Relaxed surfaces of AlCo8Si4 (R-3m)

Miller indices refer to the conventional cell with roughly a = 3.9 Å, c = 31.3 Å. A slab's termination, or an adsorbate's site, needn't be the most stable one. Unless it was free, the lattice is the bulk crystal's, which may come from another functional.

A (1 0 -1 13) slab (6 Al, 48 Co and 24 Si atoms, net moment 53.4 μB), relaxed in r2SCAN:
78
Lattice="3.9096 0 0 -1.9548 18.0141 0 0 0 23.9893" pbc="T T F"
Al 1.955 16.643 6.907
Si 0 4.327 7.043
Si 1.955 11.282 7.008
Si 1.955 13.973 6.962
Co 1.955 0.121 7.059
Si 0 1.474 7.103
Co 1.955 2.916 7.119
Co 0 7.018 7.106
Co 1.955 8.375 7.124
Co 0 9.883 7.138
Co 1.955 5.581 7.225
Co 0 12.632 7.169
Co 0 15.188 7.222
Co 1.955 9.851 8.927
Si 0 16.728 8.92
Al 1.955 1.459 9.017
Co 0 2.891 9.035
Si 1.955 7.027 9.012
Co 1.955 12.613 9.004
Co 0 0.027 9.081
Si 1.955 4.203 9.08
Co 0 5.624 9.094
Co 0 8.368 9.111
Co 0 11.153 9.119
Si 0 13.945 9.097
Co 1.955 15.343 9.081
Co 0 15.373 10.939
Co 1.955 0.074 10.998
Si 0 1.464 10.962
Al 0 4.217 11.032
Co 1.955 5.645 10.967
Si 0 6.973 11.05
Co 1.955 8.396 10.985
Si 0 9.774 11.02
Co 0 12.582 10.976
Si 1.955 16.708 10.998
Co 1.955 2.799 11.063
Co 1.955 11.1 11.082
Co 1.955 13.871 11.086
Co 0 0.109 12.908
Si 1.955 4.237 12.94
Co 0 8.411 12.927
Co 1.955 15.353 12.903
Si 1.955 1.436 12.969
Co 0 2.813 13.004
Co 0 5.565 13.022
Al 1.955 6.993 12.957
Si 1.955 9.746 13.027
Co 0 11.136 12.991
Si 1.955 12.516 12.991
Co 0 16.641 13.014
Co 0 13.851 13.051
Co 1.955 0.057 14.871
Co 1.955 2.841 14.878
Co 1.955 5.585 14.895
Si 0 7.006 14.909
Co 1.955 11.183 14.908
Co 1.955 13.881 14.908
Si 0 15.279 14.892
Si 0 4.183 14.977
Co 1.955 8.319 14.954
Al 0 9.751 14.972
Co 1.955 16.611 14.985
Co 0 1.358 15.063
Si 0 12.496 15.07
Co 0 5.629 16.764
Co 0 14.036 16.768
Co 0 16.592 16.821
Co 1.955 1.326 16.852
Co 0 2.834 16.866
Co 1.955 4.192 16.883
Si 1.955 6.883 16.946
Co 0 8.294 16.87
Si 1.955 9.736 16.886
Co 0 11.089 16.93
Si 1.955 15.25 17.027
Si 1.955 17.941 16.981
Al 1.955 12.58 17.083

A (11-20) slab (6 Al, 48 Co and 24 Si atoms, net moment 55.5 μB), relaxed in r2SCAN:
78
Lattice="6.7716 0 0 2.2572 10.4521 0 0 0 23.794" pbc="T T F"
Al 0 0 6.832
Co 2.297 0.866 7.017
Si 4.543 1.547 7
Si 2.187 3.225 6.998
Co 4.496 3.951 7.039
Co 6.769 4.846 7.015
Co 2.259 5.606 7.015
Co 4.532 6.501 7.039
Si 6.841 7.227 6.998
Si 4.486 8.905 7
Co 6.732 9.586 7.017
Co 6.749 2.422 7.116
Co 2.279 8.03 7.116
Al 3.386 0 8.942
Si 1.134 1.549 8.926
Co 3.385 4.902 8.924
Co 5.644 5.55 8.924
Si 7.895 8.903 8.926
Co 5.649 0.83 8.988
Co 3.369 2.407 9.012
Si 5.622 3.198 8.962
Co 1.112 3.94 8.985
Co 7.917 6.512 8.985
Si 3.407 7.254 8.962
Co 5.66 8.045 9.012
Co 3.38 9.622 8.988
Al 0 0 10.931
Co 2.251 0.863 10.918
Si 4.514 1.561 10.917
Co 6.767 2.412 10.931
Si 2.25 3.225 10.926
Co 4.511 3.942 10.911
Co 6.761 4.903 10.913
Co 2.268 5.549 10.913
Co 4.518 6.51 10.911
Si 6.779 7.227 10.926
Co 2.261 8.04 10.931
Si 4.515 8.891 10.917
Co 6.778 9.589 10.918
Al 3.386 0 12.863
Co 5.636 0.863 12.876
Si 1.128 1.561 12.877
Co 3.382 2.412 12.863
Si 5.636 3.225 12.868
Co 1.125 3.942 12.882
Co 3.375 4.903 12.881
Co 5.654 5.549 12.881
Co 7.903 6.51 12.882
Si 3.393 7.227 12.868
Co 5.647 8.04 12.863
Si 7.901 8.891 12.877
Co 3.392 9.589 12.876
Co 2.263 0.83 14.806
Co 6.755 2.407 14.782
Si 2.236 3.198 14.832
Co 4.498 3.94 14.809
Co 4.531 6.512 14.809
Si 6.792 7.254 14.832
Co 2.274 8.045 14.782
Co 6.765 9.622 14.806
Al 0 0 14.852
Si 4.52 1.549 14.868
Co 6.771 4.902 14.87
Co 2.258 5.55 14.87
Si 4.509 8.903 14.868
Co 3.364 2.422 16.678
Co 5.665 8.03 16.678
Co 5.683 0.866 16.777
Si 1.157 1.547 16.794
Si 5.573 3.225 16.796
Co 1.111 3.951 16.755
Co 3.384 4.846 16.779
Co 5.645 5.606 16.779
Co 7.918 6.501 16.755
Si 3.456 7.227 16.796
Si 7.872 8.905 16.794
Co 3.346 9.586 16.777
Al 3.386 0 16.962

A (1 0 -1 10) slab (5 Al, 40 Co and 20 Si atoms, net moment 45.1 μB), relaxed in r2SCAN:
65
Lattice="3.9096 0 0 0 15.3824 0 0 0 25.2149" pbc="T T F"
Co 1.955 10.273 7.103
Co 0 11.629 7.225
Si 1.955 12.972 7.247
Si 1.955 0.257 7.544
Co 0 14.294 7.591
Al 1.955 2.908 7.823
Co 0 1.432 7.955
Co 0 4.353 8.172
Si 1.955 5.682 8.364
Co 0 7.089 8.588
Si 1.955 8.424 8.643
Co 0 9.755 8.847
Co 1.955 11.311 9.044
Co 0 12.576 9.353
Co 1.955 14.018 9.404
Si 0 15.338 9.655
Co 1.955 1.332 9.815
Si 0 2.732 9.838
Co 1.955 4.012 10.159
Al 0 5.432 10.287
Co 1.955 6.848 10.47
Si 0 8.161 10.659
Co 1.955 9.561 10.813
Si 0 10.906 10.987
Co 1.955 12.252 11.276
Co 0 13.747 11.353
Co 1.955 15 11.621
Co 0 1.129 11.654
Si 1.955 2.447 11.879
Co 0 3.817 12.073
Si 1.955 5.207 12.209
Co 0 6.518 12.479
Al 1.955 7.93 12.607
Co 0 9.342 12.736
Si 1.955 10.653 13.006
Co 0 12.044 13.142
Si 1.955 13.413 13.336
Co 1.955 0.86 13.594
Co 0 14.731 13.561
Co 0 2.113 13.862
Co 1.955 3.608 13.939
Si 0 4.954 14.228
Co 1.955 6.299 14.402
Si 0 7.699 14.556
Co 1.955 9.012 14.745
Al 0 10.428 14.928
Co 1.955 11.848 15.056
Si 0 13.128 15.377
Co 1.955 14.528 15.4
Si 0 0.523 15.56
Co 1.955 1.842 15.811
Co 0 3.284 15.862
Co 1.955 4.549 16.171
Co 0 6.105 16.368
Si 1.955 7.436 16.572
Co 0 8.771 16.627
Si 1.955 10.178 16.851
Co 0 11.507 17.043
Co 0 14.428 17.26
Al 1.955 12.952 17.392
Co 0 1.567 17.624
Si 1.955 0.221 17.671
Si 1.955 2.888 17.967
Co 0 4.231 17.99
Co 1.955 5.587 18.112

A (0001) slab (1 Al, 8 Co and 4 Si atoms, net moment 7.9 μB), relaxed in r2SCAN with the first 5 atoms held:
13
Lattice="3.9096 0 0 -1.9548 3.3858 0 0 0 23.6147" pbc="T T F"
Si 0 2.257 10.228
Co 1.955 1.129 10.94
Co 0 0 11.923
Co 0 2.257 12.549
Co 1.955 1.129 13.532
Al 0 0 6.986
Co 0 2.257 7.971
Si 1.955 1.129 8.438
Co 0 0 9.434
Si 0 0 14.229
Co 0 2.257 15.076
Si 1.955 1.129 15.898
Co 0 0 16.45
